Computed properties of Ca6GeO8 (Fm-3m)

Ca6GeO8 was modelled from Sr6GeO8 (Fm-3m; itself a constructed crystal) by replacing Sr by Ca.

How was it computed?
We optimised the atoms and lattice with plane-wave r2SCAN in VASP, keeping the symmetry. For comparison we relaxed it with the hybrid HSE06 (VASP).

Computing times, on virtual CPUs of a shared Intel Xeon server
Method | k-points | One run
r2SCAN (VASP) | 5×5×5 | 5.5 min on 1 CPU
r2SCAN+rVV10 (VASP) | 5×5×5 | 8.2 min on 1 CPU
HLE17 (VASP) | 5×5×5 | 39 min on 1 CPU
DD-r2SCANH (VASP) | 3×3×3 | 6.8 min on 8 CPUs
HSE06 (VASP) | 3×3×3 | 6.5 min on 16 CPUs
One run is the wall time to compute the 15-atom cell from scratch, at fixed geometry with those k-points, plus any analysis of its bands, orbitals and charges, which differs between methods. One run of DD-r2SCANH (VASP) leaves out the run for its permittivity. Semilocal runs correct the energies, forces and stresses of HSE06 (VASP) for a coarse k-mesh, and a single run's time leaves them out.

For the thermal conductivity, force constants were fitted to randomly displaced supercells, with k-meshes of their own, for the phonons' Boltzmann equation with three-phonon, four-phonon and isotope scattering. The crystal is perfect, ordered and at its 0 K volume, and conduction and scattering by electrons are left out. With r2SCAN or PBEsol, half of about 90 measured crystals came within a fifth and nine in ten within a factor of 2, not counting the softest and most anharmonic, for which no value is given. Heat that tunnels between modes is added, by Wigner's formula. Where no program gave Born charges under r2SCAN, PBEsol's were used, which in eleven tests changed a value by up to 4%. A learned potential lacks long-range dipole forces, and is typically 10 to 25% from DFT. The HSE06 k-mesh is coarse, which can put its gap about 0.05 eV off.

Where are the atoms?
The crystal is cubic (Fm-3m). Its primitive cell in extended XYZ format, in Å:
15
Lattice="0 4.7135 4.7135 4.7135 0 4.7135 4.7135 4.7135 0" pbc="T T T"
O 2.357 2.357 2.357
O 7.07 7.07 7.07
O 1.971 4.714 4.714
O 7.456 4.714 4.714
O 4.714 1.971 4.714
O 4.714 7.456 4.714
O 4.714 4.714 1.971
O 4.714 4.714 7.456
Ge 0 0 0
Ca 0 2.357 2.357
Ca 2.357 4.714 2.357
Ca 4.714 2.357 2.357
Ca 2.357 0 2.357
Ca 2.357 2.357 4.714
Ca 2.357 2.357 0

What is known of its stability?
At 0 K, r2SCAN finds no imaginary vibration at the zone centre.

What does the calculation predict?
Method | Band gap (eV) | Formation energy (eV/atom) | Volume per atom (Å³) | Mean lattice thermal conductivity at 300 K (W/(m K))
r2SCAN | 3.18 | −2.985 | 13.96 | 9.85
HSE06 | 4.34 | −2.803 | 13.92 | n/a

In r2SCAN the valence edge is mainly O p; the conduction edge is mainly Ge s and Ca d. The hybrid DD-r2SCANH in the program VASP disagrees on the band gap, giving 5.51 eV.